Relaxed point defects in BiIn2O3F3 (Pnma)

Each is one defect in a periodic cell, named by the atoms that it adds and removes. Nearby atoms may have rearranged, and its site needn't be the most stable one. Unless it was free, the lattice is the bulk crystal's, which may come from another functional.

One interstitial H atom (Bi8F24HIn16O24, charge +1), loosely relaxed in r2SCAN+rVV10:
73
Lattice="0 7.8141 -5.4133 0 7.8141 5.4133 12.0911 0 0" pbc="T T T"
In 1.596 7.886 -5.164
F 8.762 7.233 -4.694
O 5.79 7.445 -4.064
O 11.867 7.483 -4.065
O 1.616 9.768 -4.029
O 7.528 9.757 -4.038
H 2.489 9.767 -3.521
F 2.684 7.281 -3.419
In 7.649 7.952 -2.998
F 4.047 9.756 -3.049
Bi 11.702 9.77 -2.783
Bi 0.343 5.868 -2.575
In 4.495 4.042 -2.415
F 7.786 5.858 -2.43
In 4.506 7.639 -2.409
In 4.51 11.882 -2.407
F 9.451 3.357 -2.022
F 9.487 8.393 -2.031
F 9.497 11.151 -2.041
O 0.304 3.528 -1.362
O 4.617 5.843 -1.369
O 6.331 8.205 -1.365
O 0.275 11.32 -1.351
O 6.332 11.309 -1.367
O 6.346 3.524 -1.347
O 10.682 5.862 -1.323
O 0.274 8.226 -1.347
O 10.681 13.678 -1.323
F 3.387 3.344 -0.69
F 3.364 8.38 -0.743
F 3.362 11.149 -0.744
In 10.537 4.048 -0.302
F 1.745 5.904 -0.308
In 10.529 7.657 -0.274
In 10.528 11.882 -0.276
F 1.745 13.633 -0.308
Bi 6.388 5.844 -0.133
Bi 6.39 13.677 -0.133
Bi 5.767 1.944 0.125
In 1.596 3.837 0.249
Bi 5.739 9.759 0.156
F 10.422 1.956 0.274
In 1.59 7.976 0.303
F 10.397 9.77 0.257
In 1.59 11.561 0.302
F 8.752 4.463 0.709
F 8.722 7.242 0.687
F 8.712 12.267 0.677
O 11.867 4.238 1.348
O 5.785 7.435 1.344
O 1.465 9.769 1.347
O 5.786 12.086 1.343
O 5.791 4.264 1.351
O 11.837 7.429 1.364
O 7.509 9.757 1.38
O 11.836 12.105 1.364
F 2.689 4.424 1.997
F 2.688 7.232 2.003
F 2.69 12.292 2.005
In 7.65 3.751 2.414
In 7.636 7.945 2.409
F 4.343 9.76 2.449
In 7.636 11.571 2.409
Bi 11.777 9.771 2.563
Bi 0.343 5.853 2.84
F 7.787 5.846 2.985
In 4.493 7.664 2.999
F 9.44 8.377 3.403
O 4.618 5.865 4.046
O 0.303 8.204 4.055
O 6.347 8.177 4.068
F 3.388 8.374 4.72
In 10.537 7.678 5.112

One interstitial H atom (Bi8F24HIn16O24, charge -1), loosely relaxed in r2SCAN+rVV10:
73
Lattice="0 7.8141 -5.4133 0 7.8141 5.4133 12.0911 0 0" pbc="T T T"
In 1.555 8.047 -5.104
F 8.76 7.186 -4.685
O 5.781 7.318 -4.072
O 11.807 7.527 -4.049
O 7.485 9.688 -4.047
F 2.656 7.238 -3.416
F 4.424 9.629 -3.098
In 7.611 7.883 -3.011
Bi 11.831 9.902 -2.808
F 2.303 4.473 -2.616
Bi 0.296 5.92 -2.557
In 4.348 3.994 -2.527
In 4.434 11.742 -2.46
F 7.778 5.8 -2.421
In 4.477 7.579 -2.427
F 9.408 3.383 -1.981
F 9.363 8.419 -1.972
F 9.443 11.229 -1.998
O 6.275 3.483 -1.376
O 4.607 5.767 -1.421
O 6.314 8.12 -1.352
O 6.284 11.242 -1.358
O 4.588 13.549 -1.396
O 0.197 3.547 -1.301
O 10.609 5.908 -1.283
O 0.274 8.281 -1.335
F 2.977 10.825 -1.316
O 0.311 11.442 -1.295
F 3.419 8.251 -0.665
F 3.467 3.236 -0.622
F 1.655 5.941 -0.271
In 10.522 7.734 -0.289
In 10.584 11.937 -0.267
F 1.637 13.793 -0.273
In 10.511 4.102 -0.246
Bi 6.351 5.73 -0.176
Bi 6.37 13.578 -0.156
Bi 5.712 1.898 0.1
Bi 5.702 9.662 0.142
In 1.615 3.826 0.218
F 10.324 2.007 0.328
In 1.562 8.034 0.305
F 10.351 9.824 0.269
In 1.769 11.656 0.356
F 8.674 4.409 0.707
F 8.749 7.201 0.725
F 8.74 12.212 0.712
H 3.475 11.95 0.803
O 1.491 2.043 1.334
O 5.774 4.176 1.335
O 5.749 7.354 1.327
O 11.851 4.327 1.383
O 11.805 7.491 1.373
O 7.468 9.682 1.371
O 1.443 9.817 1.355
O 5.828 12.032 1.359
O 11.877 12.134 1.38
F 2.791 4.614 1.813
F 2.632 7.311 2.041
In 7.607 3.662 2.427
In 7.601 7.864 2.397
In 7.609 11.498 2.416
F 4.344 9.673 2.457
Bi 11.76 9.851 2.554
Bi 0.347 5.918 2.867
F 7.75 5.773 2.955
In 4.47 7.559 3.002
F 9.342 8.409 3.454
O 6.314 8.08 4.05
O 10.657 5.931 4.093
O 0.269 8.279 4.058
F 3.4 8.287 4.733
In 10.524 7.748 5.126

One interstitial H atom (Bi8F24HIn16O24, atomic moments summing to 0.7 μB), loosely relaxed in r2SCAN+rVV10:
73
Lattice="0 7.8141 -5.4133 0 7.8141 5.4133 12.0911 0 0" pbc="T T T"
In 1.597 7.896 -5.175
F 8.755 7.229 -4.695
O 5.796 7.445 -4.065
O 11.849 7.471 -4.066
O 1.621 9.766 -4.012
O 7.54 9.759 -4.05
H 2.483 9.766 -3.493
F 2.675 7.274 -3.411
In 7.646 7.957 -3.001
F 4.081 9.761 -3.011
Bi 11.705 9.771 -2.782
Bi 0.337 5.868 -2.581
In 4.493 4.048 -2.415
F 7.784 5.857 -2.441
In 4.502 7.636 -2.402
In 4.504 11.884 -2.402
F 9.444 3.351 -2.028
F 9.479 8.39 -2.033
F 9.494 11.144 -2.049
O 0.288 3.534 -1.376
O 0.273 8.215 -1.35
O 6.345 8.204 -1.359
O 0.275 11.325 -1.351
O 6.343 11.315 -1.361
O 6.357 3.524 -1.346
O 4.621 5.841 -1.35
O 10.658 5.864 -1.344
O 10.659 13.672 -1.347
F 3.42 3.329 -0.685
F 3.384 8.382 -0.706
F 3.39 11.145 -0.699
In 10.535 4.051 -0.305
F 1.739 5.909 -0.31
In 10.531 7.653 -0.284
In 10.529 11.883 -0.285
F 1.742 13.627 -0.314
Bi 6.396 5.84 -0.129
Bi 6.396 13.682 -0.131
Bi 5.768 1.947 0.123
Bi 5.738 9.761 0.147
In 1.601 3.825 0.239
F 10.391 9.766 0.235
F 10.415 1.952 0.266
In 1.589 7.979 0.305
In 1.592 11.556 0.305
F 8.742 4.473 0.698
F 8.726 7.249 0.686
F 8.711 12.268 0.674
O 11.853 4.239 1.347
O 5.79 7.434 1.344
O 5.791 12.09 1.343
O 5.799 4.264 1.352
O 11.826 7.427 1.359
O 1.465 9.767 1.365
O 7.517 9.759 1.367
O 11.826 12.103 1.359
F 2.674 4.437 2.016
F 2.683 7.229 2.009
F 2.678 12.299 2.016
In 7.649 3.75 2.412
In 7.633 7.954 2.406
F 4.357 9.762 2.441
In 7.633 11.567 2.405
Bi 11.766 9.769 2.562
Bi 0.341 5.849 2.832
F 7.786 5.853 2.973
In 4.494 7.662 2.998
F 9.431 8.38 3.403
O 0.288 8.194 4.04
O 4.622 5.868 4.06
O 6.356 8.183 4.07
F 3.415 8.387 4.718
In 10.536 7.667 5.108
